Relaxed structures from a DFT study of interstitial C at the coincidence interface of B20 CoSi(001) with Ta-terminated WC-type TaN(0001)

They can include metastable forms and reference structures, such as a clean host or a free molecule. Learned potentials proposed many of the starting structures, and made any amorphous part.

A slab (CCo80N63Si80Ta84, net moment 0.7 μB), relaxed in r2SCAN with the first 74 atoms held:
308
Lattice="8.7644 0 0 -4.3822 17.5288 0 0 0 33.45" pbc="T T F"
N 7.292 2.448 13.733
N 1.429 2.474 13.706
N 4.379 2.505 13.719
N -0.018 4.941 13.67
N 2.913 4.954 13.697
N 5.825 4.983 13.695
N -1.473 7.415 13.727
N 1.437 7.44 13.696
N 0.001 9.927 13.716
N 5.828 0.007 13.765
N 4.38 7.473 13.751
N 2.921 9.933 13.775
N 5.842 9.959 13.778
N -1.463 12.439 13.833
N 1.44 12.474 13.785
N 0.008 15.025 13.794
N -1.473 17.503 13.765
N 4.363 17.49 13.776
N 4.381 12.469 13.867
N -2.93 14.991 13.857
N 2.909 14.967 13.851
Ta 2.89 1.722 15.095
Ta 7.297 4.138 15.067
Ta 2.886 6.648 15.109
Ta -1.422 9.074 15.103
Ta 0.023 1.628 15.238
Ta 1.437 4.118 15.25
Ta 4.364 4.226 15.189
Ta 0.008 6.552 15.202
Ta 2.894 11.606 15.223
Ta -1.439 14.159 15.224
Ta -0.01 16.723 15.237
Ta 2.881 16.682 15.194
Ta 5.803 1.726 15.277
Ta 5.821 6.644 15.283
Ta 1.441 9.048 15.258
Ta 4.381 9.159 15.267
Ta 0.008 11.543 15.253
Ta 1.414 14.095 15.29
Ta 5.857 11.592 15.386
Ta 4.412 14.145 15.418
Ta -2.922 16.674 15.365
Co 3.571 2.941 17.19
Co 7.95 3.071 17.195
Co 3.635 7.631 17.232
Co -0.873 7.708 17.216
Si 7.155 0.812 17.318
Si 2.756 5.24 17.264
Si 7.116 5.425 17.272
Si 2.671 0.666 17.35
Si 2.774 9.882 17.358
Si -1.777 9.964 17.398
Co 3.743 12.031 17.443
Co -0.918 12.128 17.419
Co -0.904 16.055 17.429
Co 3.705 16.214 17.409
Si 2.769 14.113 17.507
Si 1.381 12.011 17.594
Si -1.949 14.087 17.613
Si 1.373 16.198 17.593
Si 1.377 7.549 17.685
Si 1.378 2.992 17.815
Si 5.741 3.105 17.772
Co 0.522 5.383 17.993
Co 4.878 5.384 18.036
Si 5.742 7.591 17.963
Co 0.504 9.844 18.002
Co 4.888 0.867 18.053
Co 0.491 0.895 18.177
Co 0.541 14.1 18.211
Si -3.023 16.18 18.212
Co 4.858 9.792 18.264
Si 5.747 11.91 18.281
Co 4.791 14.097 18.467
C -0.011 4.968 5.25
Ta 1.444 4.115 6.439
Ta 7.299 4.115 6.439
Ta -0.01 6.643 6.436
Ta -0.011 1.605 6.536
Ta 2.918 1.581 6.527
Ta 5.825 1.582 6.527
Ta 4.372 4.119 6.506
Ta 2.914 6.636 6.516
Ta 5.829 6.636 6.517
Ta 4.373 9.143 6.533
Ta -1.485 9.173 6.53
Ta 1.466 9.173 6.529
Ta -0.01 11.658 6.556
Ta 2.915 11.658 6.557
Ta 5.832 11.658 6.559
Ta -1.471 14.144 6.567
Ta 1.453 14.144 6.564
Ta 4.374 14.145 6.573
Ta -2.936 16.636 6.556
Ta -0.01 16.625 6.55
Ta 2.916 16.637 6.555
N 1.451 2.433 7.988
N 4.371 2.439 7.985
N 7.291 2.432 7.988
N -0.011 4.962 7.971
N 2.923 4.962 7.973
N 5.819 4.962 7.974
N -1.484 7.484 7.982
N 1.464 7.484 7.982
N 4.372 7.468 7.973
N -0.009 9.988 8.008
N 2.915 9.983 8.013
N 5.832 9.984 8.014
N -1.473 12.481 8.039
N 1.454 12.48 8.036
N 4.374 12.48 8.043
N -2.933 14.972 8.043
N -0.01 14.97 8.04
N 2.915 14.972 8.041
N -1.472 17.465 8.018
N 1.451 17.466 8.018
N 4.372 17.472 8.014
Ta -0.011 1.618 9.413
Ta 2.909 1.617 9.41
Ta 5.833 1.617 9.413
Ta 1.45 4.125 9.377
Ta 4.371 4.124 9.389
Ta 7.292 4.125 9.375
Ta -0.011 6.638 9.377
Ta 2.911 6.635 9.391
Ta 5.833 6.635 9.394
Ta -1.471 9.143 9.415
Ta 1.453 9.143 9.416
Ta 4.373 9.144 9.424
Ta -0.009 11.647 9.448
Ta -0.011 16.641 9.444
Ta 2.912 16.642 9.448
Ta 2.915 11.646 9.454
Ta 5.833 11.646 9.46
Ta -1.472 14.144 9.466
Ta 1.453 14.144 9.462
Ta 4.374 14.144 9.475
Ta -2.932 16.642 9.452
N 1.445 2.459 10.849
N 7.291 2.45 10.85
N -0.008 4.96 10.823
N 2.907 4.959 10.832
N 5.831 4.966 10.833
N -1.472 7.462 10.845
N 1.447 7.469 10.842
N 4.374 2.457 10.853
N 4.375 7.471 10.854
N -0.005 9.972 10.875
N 2.916 9.972 10.885
N 5.83 9.978 10.888
N -1.473 12.475 10.92
N 1.454 12.477 10.91
N 4.378 12.478 10.931
N -2.933 14.976 10.932
N -0.009 14.976 10.915
N 2.916 14.971 10.924
N -1.476 17.473 10.888
N 1.45 17.481 10.888
N 4.374 17.475 10.894
Ta -0.015 1.62 12.31
Ta 2.909 1.628 12.287
Ta 5.83 1.631 12.315
Ta 1.447 4.13 12.279
Ta 4.371 4.137 12.278
Ta 7.288 4.127 12.256
Ta -0.012 6.623 12.274
Ta 2.911 6.63 12.273
Ta 5.829 6.634 12.299
Ta -1.471 9.127 12.296
Ta 1.455 9.13 12.315
Ta 4.377 9.137 12.332
Ta -0.007 11.635 12.346
Ta 2.911 16.648 12.346
Ta -0.01 16.66 12.343
Ta 2.917 11.637 12.357
Ta 5.835 11.64 12.388
Ta -1.467 14.144 12.376
Ta 1.453 14.145 12.371
Ta 4.375 14.142 12.412
Ta -2.934 16.648 12.372
Co 2.654 4.357 19.347
Co 7.028 4.38 19.321
Si 3.552 2.197 19.438
Si 7.912 2.226 19.433
Si 3.534 6.64 19.415
Si -0.826 6.657 19.399
Co -1.703 8.825 19.434
Co 2.612 8.778 19.385
Co 2.62 17.487 19.428
Si -0.8 11.05 19.539
Co -1.684 17.503 19.516
Si 3.517 11.028 19.581
Co 2.609 13.116 19.56
Si -0.813 15.351 19.623
Si 3.488 15.406 19.643
Co -1.707 13.166 19.66
Si 0.515 4.417 20.173
Si 4.902 4.427 20.192
Si 0.511 8.826 20.218
Si 0.512 0.044 20.336
Si 4.908 0.025 20.289
Co 1.409 2.176 20.325
Co 5.784 2.165 20.295
Co 1.397 6.553 20.296
Co 5.795 6.571 20.285
Si 4.909 8.813 20.31
Co 1.401 10.927 20.433
Si 0.52 13.178 20.375
Co 5.797 10.949 20.456
Si 4.899 13.184 20.495
Co -2.975 15.336 20.508
Co 1.39 15.302 20.483
Co 3.605 3.116 21.577
Co 7.964 3.119 21.563
Si 2.716 5.24 21.618
Si 7.094 5.247 21.612
Co -0.773 7.483 21.58
Co 3.588 7.477 21.587
Si 2.715 0.881 21.702
Si 7.08 0.88 21.69
Si -1.645 9.622 21.706
Si 2.711 9.599 21.712
Co -0.768 11.867 21.736
Co 3.561 11.852 21.728
Co -0.77 16.271 21.731
Co 3.57 16.282 21.72
Si -1.661 14.023 21.821
Si 2.706 14.009 21.801
Si 1.337 3.064 22.448
Si 5.727 3.063 22.451
Co 0.468 5.299 22.491
Co 4.853 5.295 22.5
Si 1.353 7.43 22.465
Si 5.731 7.421 22.464
Co 0.463 0.926 22.564
Co 4.855 0.926 22.567
Co 0.471 9.658 22.578
Co 4.853 9.661 22.587
Si 1.346 11.799 22.586
Si 5.732 11.804 22.59
Si -3.056 16.218 22.582
Si 1.341 16.217 22.578
Co 0.475 14.056 22.674
Co 4.844 14.052 22.666
Co 2.652 4.367 23.777
Co 7.039 4.372 23.778
Co -1.726 8.722 23.817
Co 2.656 8.729 23.844
Co 2.655 0.002 23.862
Co 7.036 0.005 23.873
Si 3.545 2.248 23.881
Si 7.924 2.247 23.881
Si -0.829 6.596 23.874
Si 3.55 6.599 23.874
Co -1.724 13.123 23.925
Co 2.641 13.125 23.924
Si -0.827 10.971 23.962
Si 3.544 10.965 23.97
Si -0.844 15.384 23.98
Si 3.542 15.386 23.979
Si 0.52 0.067 24.746
Si 4.907 0.072 24.747
Co 1.411 2.213 24.707
Co 5.794 2.216 24.71
Si 0.53 4.433 24.676
Si 4.916 4.433 24.677
Co 1.415 6.57 24.698
Co 5.798 6.573 24.7
Si 0.538 8.793 24.725
Si 4.921 8.793 24.73
Co 1.409 10.95 24.792
Co 5.805 10.936 24.774
Si 0.529 13.185 24.809
Si 4.91 13.183 24.796
Co 1.415 15.346 24.793
Co -2.975 15.358 24.795
Co 7.933 3.15 25.978
Co 3.551 3.151 25.977
Co -0.827 7.5 25.988
Co 3.558 7.495 25.993
Co -0.832 11.875 26.069
Co 3.552 11.879 26.066
Co -0.831 16.304 26.055
Co 3.543 16.301 26.061
Si 2.675 0.93 26.285
Si 7.056 0.928 26.283
Si 2.676 5.279 26.252
Si 7.058 5.279 26.251
Si -1.7 9.63 26.308
Si 2.685 9.63 26.299
Si -1.699 14.047 26.331
Si 2.678 14.042 26.342
Co 0.489 5.333 26.817
Co 4.872 5.332 26.818
Co 0.488 0.983 26.857
Co 4.871 0.987 26.858
Si 1.312 3.145 26.867
Si 5.694 3.146 26.87
Si 1.319 7.485 26.881
Si 5.699 7.485 26.888
Co 0.493 9.693 26.872
Co 4.878 9.688 26.881
Si 1.319 11.889 26.948
Si 5.69 11.874 26.946
Co 0.488 14.11 26.917
Co 4.875 14.11 26.911
Si -3.072 16.304 26.932
Si 1.307 16.301 26.941

A slab (CCo80N63Si80Ta84, net moment 2 μB), relaxed in r2SCAN with the first 74 atoms held:
308
Lattice="8.7644 0 0 -4.3822 17.5288 0 0 0 33.45" pbc="T T F"
N 7.292 2.448 13.733
N 1.429 2.474 13.706
N 4.379 2.505 13.719
N -0.018 4.941 13.67
N 2.913 4.954 13.697
N 5.825 4.983 13.695
N -1.473 7.415 13.727
N 1.437 7.44 13.696
N 0.001 9.927 13.716
N 5.828 0.007 13.765
N 4.38 7.473 13.751
N 2.921 9.933 13.775
N 5.842 9.959 13.778
N -1.463 12.439 13.833
N 1.44 12.474 13.785
N 0.008 15.025 13.794
N -1.473 17.503 13.765
N 4.363 17.49 13.776
N 4.381 12.469 13.867
N -2.93 14.991 13.857
N 2.909 14.967 13.851
Ta 2.89 1.722 15.095
Ta 7.297 4.138 15.067
Ta 2.886 6.648 15.109
Ta -1.422 9.074 15.103
Ta 0.023 1.628 15.238
Ta 1.437 4.118 15.25
Ta 4.364 4.226 15.189
Ta 0.008 6.552 15.202
Ta 2.894 11.606 15.223
Ta -1.439 14.159 15.224
Ta -0.01 16.723 15.237
Ta 2.881 16.682 15.194
Ta 5.803 1.726 15.277
Ta 5.821 6.644 15.283
Ta 1.441 9.048 15.258
Ta 4.381 9.159 15.267
Ta 0.008 11.543 15.253
Ta 1.414 14.095 15.29
Ta 5.857 11.592 15.386
Ta 4.412 14.145 15.418
Ta -2.922 16.674 15.365
Co 3.571 2.941 17.19
Co 7.95 3.071 17.195
Co 3.635 7.631 17.232
Co -0.873 7.708 17.216
Si 7.155 0.812 17.318
Si 2.756 5.24 17.264
Si 7.116 5.425 17.272
Si 2.671 0.666 17.35
Si 2.774 9.882 17.358
Si -1.777 9.964 17.398
Co 3.743 12.031 17.443
Co -0.918 12.128 17.419
Co -0.904 16.055 17.429
Co 3.705 16.214 17.409
Si 2.769 14.113 17.507
Si 1.381 12.011 17.594
Si -1.949 14.087 17.613
Si 1.373 16.198 17.593
Si 1.377 7.549 17.685
Si 1.378 2.992 17.815
Si 5.741 3.105 17.772
Co 0.522 5.383 17.993
Co 4.878 5.384 18.036
Si 5.742 7.591 17.963
Co 0.504 9.844 18.002
Co 4.888 0.867 18.053
Co 0.491 0.895 18.177
Co 0.541 14.1 18.211
Si -3.023 16.18 18.212
Co 4.858 9.792 18.264
Si 5.747 11.91 18.281
Co 4.791 14.097 18.467
C 4.373 12.484 5.307
Ta -0.011 1.614 6.523
Ta 2.912 1.614 6.519
Ta 5.831 1.615 6.519
Ta 1.451 4.123 6.5
Ta 4.372 4.125 6.503
Ta 7.293 4.123 6.5
Ta -0.01 6.628 6.505
Ta 2.916 6.642 6.508
Ta 5.828 6.643 6.509
Ta -1.463 9.123 6.533
Ta 1.444 9.123 6.532
Ta 4.373 9.149 6.543
Ta 2.917 11.643 6.496
Ta 5.83 11.644 6.498
Ta 4.373 14.152 6.505
Ta -0.01 11.645 6.56
Ta -1.47 14.139 6.579
Ta 1.45 14.138 6.577
Ta -0.01 16.626 6.55
Ta -2.919 16.656 6.555
Ta 2.899 16.657 6.553
N 1.451 2.452 7.984
N 4.371 2.451 7.984
N 7.292 2.452 7.984
N -0.011 4.96 7.972
N 2.912 4.963 7.971
N 5.832 4.964 7.972
N -1.471 7.468 7.986
N 1.45 7.468 7.986
N 4.372 7.478 7.983
N -0.01 9.969 8.01
N 2.911 9.965 8.016
N 5.835 9.966 8.018
N -1.459 12.477 8.042
N 1.44 12.477 8.039
N 4.374 12.48 8.041
N -2.92 14.981 8.043
N -0.01 14.966 8.025
N 2.901 14.981 8.041
N -1.471 17.473 8.014
N 1.45 17.474 8.014
N 4.372 17.478 8.015
Ta -0.011 1.62 9.412
Ta 2.911 1.62 9.408
Ta 5.831 1.62 9.411
Ta 1.45 4.126 9.388
Ta 4.371 4.128 9.388
Ta 7.292 4.126 9.386
Ta -0.011 6.631 9.393
Ta 2.912 6.635 9.394
Ta 5.832 6.635 9.397
Ta -1.472 9.139 9.419
Ta 1.453 9.139 9.419
Ta 4.373 9.143 9.425
Ta -0.009 11.642 9.448
Ta 2.913 11.644 9.443
Ta 5.834 11.645 9.448
Ta -2.932 16.644 9.449
Ta -0.01 16.645 9.441
Ta 2.912 16.644 9.445
Ta -1.472 14.142 9.464
Ta 1.453 14.143 9.46
Ta 4.374 14.146 9.461
N 7.291 2.449 10.85
N 1.446 2.458 10.849
N 4.374 2.459 10.85
N -0.008 4.958 10.832
N 2.909 4.96 10.834
N 5.829 4.966 10.835
N -1.474 7.459 10.849
N 1.449 7.466 10.847
N 4.375 7.471 10.856
N -0.005 9.968 10.878
N 2.915 9.973 10.885
N 5.831 9.979 10.889
N -1.474 12.473 10.918
N 1.455 12.476 10.908
N 4.378 12.479 10.922
N -2.935 14.977 10.928
N -0.009 14.978 10.913
N 2.917 14.972 10.921
N -1.474 17.476 10.885
N 1.449 17.484 10.885
N 4.374 17.477 10.893
Ta -0.015 1.619 12.31
Ta 2.909 1.627 12.287
Ta 5.83 1.63 12.315
Ta 1.448 4.129 12.284
Ta 4.371 4.137 12.279
Ta 7.288 4.125 12.261
Ta -0.012 6.623 12.281
Ta 2.912 6.63 12.275
Ta 5.829 6.634 12.302
Ta -1.472 9.128 12.298
Ta 1.456 9.131 12.316
Ta 4.377 9.138 12.332
Ta -0.007 11.636 12.344
Ta 2.911 16.648 12.345
Ta -0.01 16.659 12.341
Ta 2.917 11.638 12.352
Ta 5.835 11.641 12.383
Ta -1.468 14.144 12.374
Ta 1.453 14.145 12.369
Ta 4.375 14.142 12.406
Ta -2.934 16.648 12.37
Co 2.654 4.357 19.347
Co 7.028 4.38 19.321
Si 3.553 2.198 19.438
Si 7.912 2.226 19.433
Si 3.535 6.64 19.416
Si -0.826 6.657 19.399
Co -1.703 8.826 19.434
Co 2.612 8.778 19.385
Co 2.62 17.487 19.428
Si -0.8 11.05 19.539
Co -1.684 17.503 19.516
Si 3.517 11.028 19.581
Co 2.608 13.116 19.56
Si -0.813 15.351 19.624
Si 3.489 15.406 19.643
Co -1.705 13.165 19.66
Si 0.515 4.418 20.173
Si 4.902 4.428 20.192
Si 0.512 8.826 20.218
Si 0.512 0.044 20.337
Si 4.908 0.025 20.29
Co 1.41 2.175 20.325
Co 5.785 2.165 20.295
Co 1.397 6.553 20.295
Co 5.795 6.571 20.285
Si 4.909 8.813 20.31
Co 1.401 10.927 20.433
Si 0.52 13.18 20.377
Co 5.795 10.949 20.455
Si 4.9 13.184 20.494
Co -2.974 15.337 20.509
Co 1.391 15.304 20.482
Co 3.605 3.117 21.577
Co 7.964 3.119 21.562
Si 2.715 5.241 21.618
Si 7.094 5.247 21.611
Co -0.773 7.484 21.579
Co 3.588 7.477 21.588
Si 2.715 0.881 21.702
Si 7.08 0.88 21.69
Si -1.645 9.623 21.705
Si 2.712 9.599 21.712
Co -0.768 11.863 21.735
Co 3.562 11.852 21.728
Co -0.77 16.271 21.731
Co 3.57 16.282 21.72
Si -1.659 14.021 21.821
Si 2.706 14.009 21.801
Si 1.337 3.065 22.448
Si 5.727 3.064 22.451
Co 0.469 5.3 22.49
Co 4.853 5.295 22.5
Si 1.353 7.43 22.464
Si 5.732 7.421 22.463
Co 0.463 0.926 22.564
Co 4.855 0.926 22.567
Co 0.472 9.66 22.577
Co 4.854 9.661 22.586
Si 1.345 11.801 22.585
Si 5.733 11.804 22.59
Si -3.055 16.218 22.582
Si 1.341 16.218 22.578
Co 0.478 14.058 22.672
Co 4.844 14.053 22.666
Co 2.652 4.368 23.777
Co 7.039 4.373 23.778
Co -1.726 8.723 23.817
Co 2.656 8.729 23.844
Co 2.656 0.002 23.862
Co 7.036 0.006 23.873
Si 3.545 2.248 23.881
Si 7.924 2.248 23.88
Si -0.829 6.597 23.873
Si 3.55 6.6 23.874
Co -1.724 13.124 23.926
Co 2.642 13.125 23.923
Si -0.828 10.972 23.962
Si 3.545 10.965 23.969
Si -0.844 15.384 23.98
Si 3.542 15.386 23.979
Si 0.52 0.068 24.746
Si 4.907 0.072 24.747
Co 1.411 2.214 24.706
Co 5.794 2.217 24.709
Si 0.53 4.433 24.675
Si 4.916 4.434 24.677
Co 1.414 6.571 24.697
Co 5.798 6.574 24.7
Si 0.537 8.794 24.724
Si 4.921 8.793 24.73
Co 5.804 10.937 24.774
Co 1.409 10.951 24.792
Si 0.528 13.187 24.807
Si 4.91 13.184 24.796
Co 1.415 15.348 24.794
Co -2.976 15.36 24.795
Co 3.551 3.151 25.976
Co 7.933 3.15 25.977
Co -0.827 7.501 25.987
Co 3.558 7.496 25.992
Co -0.832 11.876 26.069
Co 3.553 11.88 26.066
Co -0.831 16.305 26.055
Co 3.544 16.301 26.061
Si 2.675 0.93 26.284
Si 7.056 0.928 26.283
Si 2.676 5.28 26.25
Si 7.058 5.279 26.251
Si -1.699 9.631 26.306
Si 2.685 9.631 26.298
Si -1.698 14.047 26.328
Si 2.679 14.043 26.341
Co 0.489 5.334 26.816
Co 4.872 5.333 26.817
Co 0.488 0.984 26.856
Co 4.871 0.987 26.858
Si 1.312 3.146 26.866
Si 5.694 3.146 26.87
Si 1.319 7.486 26.88
Si 5.699 7.486 26.888
Co 0.494 9.694 26.871
Co 4.878 9.689 26.881
Si 1.319 11.89 26.947
Si 5.69 11.875 26.946
Co 0.489 14.111 26.916
Co 4.876 14.111 26.91
Si -3.072 16.305 26.932
Si 1.307 16.302 26.941

A slab (CCo80N63Si80Ta84, net moment 0.4 μB), relaxed in r2SCAN with the first 74 atoms held:
308
Lattice="8.7644 0 0 -4.3822 17.5288 0 0 0 33.45" pbc="T T F"
N 7.292 2.448 13.733
N 1.429 2.474 13.706
N 4.379 2.505 13.719
N -0.018 4.941 13.67
N 2.913 4.954 13.697
N 5.825 4.983 13.695
N -1.473 7.415 13.727
N 1.437 7.44 13.696
N 0.001 9.927 13.716
N 5.828 0.007 13.765
N 4.38 7.473 13.751
N 2.921 9.933 13.775
N 5.842 9.959 13.778
N -1.463 12.439 13.833
N 1.44 12.474 13.785
N 0.008 15.025 13.794
N -1.473 17.503 13.765
N 4.363 17.49 13.776
N 4.381 12.469 13.867
N -2.93 14.991 13.857
N 2.909 14.967 13.851
Ta 2.89 1.722 15.095
Ta 7.297 4.138 15.067
Ta 2.886 6.648 15.109
Ta -1.422 9.074 15.103
Ta 0.023 1.628 15.238
Ta 1.437 4.118 15.25
Ta 4.364 4.226 15.189
Ta 0.008 6.552 15.202
Ta 2.894 11.606 15.223
Ta -1.439 14.159 15.224
Ta -0.01 16.723 15.237
Ta 2.881 16.682 15.194
Ta 5.803 1.726 15.277
Ta 5.821 6.644 15.283
Ta 1.441 9.048 15.258
Ta 4.381 9.159 15.267
Ta 0.008 11.543 15.253
Ta 1.414 14.095 15.29
Ta 5.857 11.592 15.386
Ta 4.412 14.145 15.418
Ta -2.922 16.674 15.365
Co 3.571 2.941 17.19
Co 7.95 3.071 17.195
Co 3.635 7.631 17.232
Co -0.873 7.708 17.216
Si 7.155 0.812 17.318
Si 2.756 5.24 17.264
Si 7.116 5.425 17.272
Si 2.671 0.666 17.35
Si 2.774 9.882 17.358
Si -1.777 9.964 17.398
Co 3.743 12.031 17.443
Co -0.918 12.128 17.419
Co -0.904 16.055 17.429
Co 3.705 16.214 17.409
Si 2.769 14.113 17.507
Si 1.381 12.011 17.594
Si -1.949 14.087 17.613
Si 1.373 16.198 17.593
Si 1.377 7.549 17.685
Si 1.378 2.992 17.815
Si 5.741 3.105 17.772
Co 0.522 5.383 17.993
Co 4.878 5.384 18.036
Si 5.742 7.591 17.963
Co 0.504 9.844 18.002
Co 4.888 0.867 18.053
Co 0.491 0.895 18.177
Co 0.541 14.1 18.211
Si -3.023 16.18 18.212
Co 4.858 9.792 18.264
Si 5.747 11.91 18.281
Co 4.791 14.097 18.467
Ta -0.011 1.605 6.521
Ta 2.911 1.606 6.519
Ta 5.832 1.606 6.52
Ta 1.45 4.12 6.5
Ta 4.372 4.12 6.501
Ta 7.293 4.12 6.5
Ta -0.01 6.638 6.503
Ta 2.912 6.638 6.505
Ta 5.832 6.639 6.506
Ta -1.471 9.15 6.527
Ta 1.452 9.15 6.526
Ta 4.373 9.15 6.531
Ta -0.01 16.633 6.549
Ta -0.009 11.65 6.553
Ta 2.914 11.65 6.557
Ta 5.833 11.65 6.559
Ta -1.471 14.141 6.567
Ta 1.452 14.141 6.565
Ta 4.373 14.141 6.571
Ta -2.932 16.632 6.553
Ta 2.912 16.632 6.551
N 1.449 2.449 7.983
N 4.372 2.449 7.983
N 7.293 2.448 7.983
N -0.011 4.961 7.968
N 2.911 4.962 7.969
N 5.832 4.963 7.97
N -1.471 7.473 7.981
N 1.451 7.473 7.981
N 4.373 7.474 7.984
N -0.009 9.979 8.008
N 2.914 9.98 8.012
N 5.833 9.98 8.014
N -1.471 12.477 8.037
N 1.453 12.477 8.035
N 4.374 12.478 8.041
N -2.932 14.971 8.042
N -0.01 14.971 8.037
N 2.914 14.971 8.04
N -1.472 17.47 8.013
N 1.451 17.47 8.013
N 4.372 17.469 8.016
Ta -0.011 1.618 9.41
Ta 2.91 1.619 9.406
Ta 5.832 1.619 9.409
Ta 1.45 4.126 9.386
Ta 4.371 4.127 9.386
Ta 7.293 4.126 9.384
Ta -0.01 6.635 9.389
Ta 2.912 6.636 9.391
Ta 5.832 6.636 9.394
Ta -1.47 9.142 9.415
Ta 1.452 9.142 9.416
Ta 4.373 9.143 9.423
Ta -0.009 11.644 9.446
Ta -2.932 16.642 9.449
Ta -0.01 16.644 9.441
Ta 2.912 16.643 9.445
Ta 2.914 11.645 9.453
Ta 5.834 11.645 9.458
Ta -1.471 14.144 9.465
Ta 1.452 14.144 9.46
Ta 4.374 14.143 9.473
N 7.291 2.449 10.849
N 1.445 2.458 10.848
N 4.374 2.459 10.848
N -0.008 4.959 10.83
N 2.909 4.96 10.833
N 5.829 4.967 10.833
N -1.474 7.462 10.847
N 1.449 7.468 10.844
N 4.375 7.471 10.854
N -0.005 9.97 10.874
N 2.915 9.971 10.885
N 5.831 9.977 10.888
N -1.473 12.474 10.918
N 1.454 12.477 10.909
N 4.378 12.478 10.93
N -2.933 14.976 10.931
N -0.009 14.978 10.913
N 2.916 14.972 10.923
N -1.475 17.475 10.885
N 1.45 17.483 10.885
N 4.374 17.475 10.892
Ta -0.015 1.62 12.31
Ta 2.909 1.627 12.287
Ta 5.83 1.63 12.315
Ta 1.448 4.129 12.283
Ta 4.371 4.137 12.278
Ta 7.288 4.126 12.26
Ta -0.012 6.624 12.279
Ta 2.912 6.63 12.274
Ta 5.829 6.634 12.3
Ta -1.472 9.127 12.297
Ta 1.456 9.131 12.315
Ta 4.377 9.137 12.333
Ta -0.007 11.636 12.345
Ta 2.91 16.648 12.345
Ta -0.01 16.66 12.341
Ta 2.917 11.637 12.357
Ta 5.835 11.64 12.387
Ta -1.467 14.144 12.376
Ta 1.453 14.145 12.37
Ta 4.375 14.142 12.411
Ta -2.934 16.648 12.371
Co 2.654 4.357 19.345
Co 7.028 4.381 19.319
Si 3.554 2.198 19.434
Si 7.912 2.227 19.429
Si 3.535 6.641 19.414
Si -0.828 6.659 19.397
Co -1.709 8.83 19.434
Co 2.611 8.783 19.386
Co 2.623 17.487 19.426
Si -0.798 11.05 19.539
Co -1.682 17.501 19.515
Si 3.513 11.031 19.584
Co 2.608 13.116 19.564
Si -0.81 15.349 19.624
Si 3.49 15.405 19.643
Co -1.706 13.159 19.668
Si 0.515 4.42 20.169
Si 4.902 4.428 20.188
Si 0.508 8.828 20.218
Si 0.513 0.044 20.334
Si 4.912 0.023 20.285
Co 1.411 2.176 20.318
Co 5.787 2.165 20.288
Co 1.396 6.56 20.289
Co 5.792 6.575 20.282
Si 4.906 8.813 20.311
Co 1.393 10.927 20.445
Si 0.522 13.183 20.385
Co 5.796 10.95 20.459
Si 4.898 13.185 20.502
Co -2.97 15.334 20.511
Co 1.396 15.303 20.482
Co 3.603 3.117 21.569
Co 7.964 3.121 21.555
Si 2.711 5.241 21.61
Si 7.093 5.249 21.603
Co -0.778 7.489 21.578
Co 3.582 7.481 21.584
Si 2.718 0.885 21.695
Si 7.084 0.881 21.682
Si -1.649 9.625 21.711
Si 2.707 9.602 21.716
Co 3.564 11.849 21.737
Co -0.775 11.857 21.737
Co -0.768 16.274 21.727
Co 3.575 16.28 21.719
Si -1.658 14.02 21.833
Si 2.71 14.008 21.808
Si 1.337 3.068 22.437
Si 5.727 3.066 22.439
Co 0.465 5.3 22.48
Co 4.85 5.294 22.488
Si 1.344 7.432 22.456
Si 5.728 7.419 22.459
Co 0.465 0.929 22.556
Co 4.861 0.927 22.557
Co 0.46 9.681 22.592
Co 4.851 9.66 22.594
Si 1.341 11.81 22.595
Si 5.733 11.804 22.618
Si -3.052 16.223 22.579
Si 1.351 16.219 22.575
Co 0.487 14.062 22.679
Co 4.847 14.05 22.678
Co 2.648 4.368 23.767
Co 7.038 4.373 23.766
Co -1.74 8.725 23.823
Co 2.635 8.723 23.842
Co 2.66 0.016 23.85
Co 7.048 0.008 23.868
Si 3.546 2.252 23.867
Si 7.927 2.252 23.869
Si -0.837 6.596 23.864
Si 3.537 6.592 23.857
Co -1.715 13.139 23.95
Co 2.645 13.124 23.936
Si -0.849 10.984 24.01
Si 3.526 10.954 23.969
Si -0.828 15.413 23.958
Si 3.55 15.384 23.981
Si 0.525 0.081 24.738
Si 4.926 0.09 24.731
Co 1.412 2.222 24.695
Co 5.799 2.223 24.694
Si 0.526 4.435 24.663
Si 4.911 4.428 24.661
Co 1.401 6.568 24.688
Co 5.789 6.559 24.686
Si 0.518 8.791 24.726
Si 4.905 8.768 24.722
Co 5.786 10.907 24.808
Co 1.375 10.963 24.804
Si 0.529 13.191 24.823
Si 4.922 13.168 24.821
Co -2.969 15.379 24.79
Co 1.433 15.354 24.803
Co 3.55 3.15 25.964
Co 7.933 3.154 25.965
Co -0.843 7.489 25.983
Co 3.532 7.467 25.975
Co -0.794 16.347 26.049
Co 3.537 11.847 26.061
Co 3.573 16.297 26.067
Si 2.666 5.268 26.234
Si 7.05 5.273 26.245
Co -0.874 11.975 26.18
Si 7.066 0.934 26.274
Si 2.68 0.956 26.289
Si 2.632 9.591 26.289
Si 2.747 14.036 26.34
Si -1.585 14.247 26.253
Si -1.754 9.59 26.363
Co 0.491 1.003 26.842
Co 4.881 1.002 26.843
Co 0.48 5.331 26.811
Co 4.86 5.309 26.809
Si 5.699 3.146 26.855
Si 1.312 3.153 26.857
Si 5.688 7.428 26.882
Si 1.298 7.479 26.871
Co 4.801 9.546 26.895
Co 0.451 9.696 26.867
Co 0.575 14.128 26.929
Co 4.95 14.116 26.936
Si 1.349 16.341 26.939
Si -3.044 16.366 26.928
Si 1.354 11.875 26.967
Si 5.48 11.592 27.142
C -2.193 12.974 27.395
